Relaxed structures from a DFT study of the aqueous oxidation of the Ge-Si bond of GeH2(SiH3)-SiH3 (a cluster model of SiGe) by HO2⁻; 2 further explicit waters, multistep oxidation

They can include metastable forms and fragments. Learned potentials proposed many of the starting structures.

The reactants' complex (1 Ge, 13 H, 4 O and 2 Si atoms, charge -1, singlet), relaxed in B3LYP-D4 in a continuum of water:
20
pbc="F F F"
Si 1.688 -0.91 1.532
Ge 0.161 -2.107 0.134
Si -0.41 -0.981 -1.897
O -0.644 2.114 0.445
O -1.551 2.723 -0.533
O -2.193 0.547 1.833
O 1.688 2.247 -0.697
H 2.067 -1.762 2.691
H 1.09 0.345 2.046
H 2.921 -0.583 0.771
H -1.133 -2.413 0.923
H 0.802 -3.468 -0.224
H -1.499 0.004 -1.67
H -0.877 -1.958 -2.916
H 0.77 -0.262 -2.445
H -1.718 1.999 -1.16
H -1.572 1.132 1.281
H -2.096 -0.343 1.465
H 1.733 1.509 -1.321
H 0.774 2.167 -0.257

The products' complex (1 Ge, 13 H, 4 O and 2 Si atoms, charge -1, singlet), relaxed in B3LYP-D4 in a continuum of water:
20
pbc="F F F"
Si 0.527 2.5 1.077
Ge -0.365 2.144 -1.12
Si -0.518 -1.439 1.687
O -0.357 -1.283 0.091
O -1.523 0.745 -1.115
O -0.913 -3.264 -1.569
O 2.024 -0.837 -0.99
H -0.575 2.722 2.048
H 1.402 3.703 1.062
H 1.331 1.332 1.517
H 0.75 1.848 -2.153
H -1.216 3.33 -1.616
H -1.207 -0.267 2.311
H 0.795 -1.571 2.394
H -1.317 -2.645 2.071
H -1.105 -0.046 -0.656
H -0.083 -3.441 -2.033
H -0.692 -2.522 -0.929
H 1.919 -0.024 -1.506
H 1.126 -0.986 -0.57

An intermediate (1 Ge, 13 H, 4 O and 2 Si atoms, charge -1, singlet), relaxed in B3LYP-D4 in a continuum of water:
20
pbc="F F F"
Si -3.476 -1.735 0.81
Ge -2.586 0.015 -0.587
Si -0.023 -0.039 -0.962
O 1.786 0.066 -1.316
O 2.514 -1.014 -0.66
O 3.281 0.371 1.614
O 2.975 2.294 -0.334
H -3.178 -3.087 0.248
H -2.853 -1.717 2.168
H -4.953 -1.713 1.045
H -3.522 -0.097 -1.851
H -3.202 1.294 0.1
H -0.116 1.188 -1.81
H 0.171 0.045 0.513
H -0.152 -1.401 -1.547
H 2.779 -0.604 0.203
H 3.191 1.204 1.092
H 2.561 0.405 2.263
H 2.301 2.978 -0.204
H 2.501 1.546 -0.785
